Relaxed surfaces of Ta3Si4 (I4/mmm)

Miller indices refer to the conventional cell with roughly a = 3.2 Å, c = 20.0 Å. A slab's termination, or an adsorbate's site, needn't be the most stable one. Unless it was free, the lattice is the bulk crystal's, which may come from another functional.

A (001) slab (8 Si and 6 Ta atoms), relaxed in r2SCAN with the first 6 atoms held:
14
Lattice="3.317 0 0 0 3.317 0 0 0 32.7892" pbc="T T F"
Ta 0 0 12.849
Ta 1.658 1.658 14.385
Si 0 0 15.712
Si 1.658 1.658 17.077
Ta 0 0 18.43
Si 1.658 1.658 19.784
Si 0 0 7.741
Ta 1.658 1.658 8.813
Si 0 0 10.216
Si 1.658 1.658 11.53
Si 0 0 21.192
Ta 1.658 1.658 22.463
Ta 0 0 24.083
Si 1.658 1.658 25.18

A (107) slab (20 Si and 15 Ta atoms), relaxed in r2SCAN:
35
Lattice="3.317 0 0 -1.6585 15.0817 0 0 0 23.4931" pbc="T T F"
Ta 0 8.843 7.381
Si 1.658 6.816 7.471
Ta 1.658 11.085 7.524
Si 0 0.051 7.691
Ta 1.658 2.097 7.72
Si 0 4.09 7.731
Si 0 13.125 7.738
Ta 0 6.092 9.383
Ta 1.658 8.516 9.6
Si 0 10.601 9.572
Si 1.658 3.954 9.678
Si 1.658 12.682 9.681
Ta 0 14.836 9.713
Si 0 1.865 9.767
Si 0 8 11.608
Ta 1.658 5.9 11.703
Si 1.658 10.155 11.678
Ta 0 12.29 11.747
Ta 0 3.599 11.79
Si 1.658 14.425 11.815
Si 1.658 1.499 11.886
Si 1.658 7.634 13.726
Si 0 5.545 13.815
Ta 0 9.745 13.78
Si 1.658 11.899 13.812
Ta 0 0.983 13.893
Si 0 13.979 13.921
Ta 1.658 3.407 14.11
Si 1.658 5.409 15.762
Ta 0 7.402 15.773
Si 1.658 9.448 15.802
Si 0 11.456 15.755
Si 0 2.683 16.022
Ta 1.658 13.496 15.969
Ta 1.658 0.656 16.112
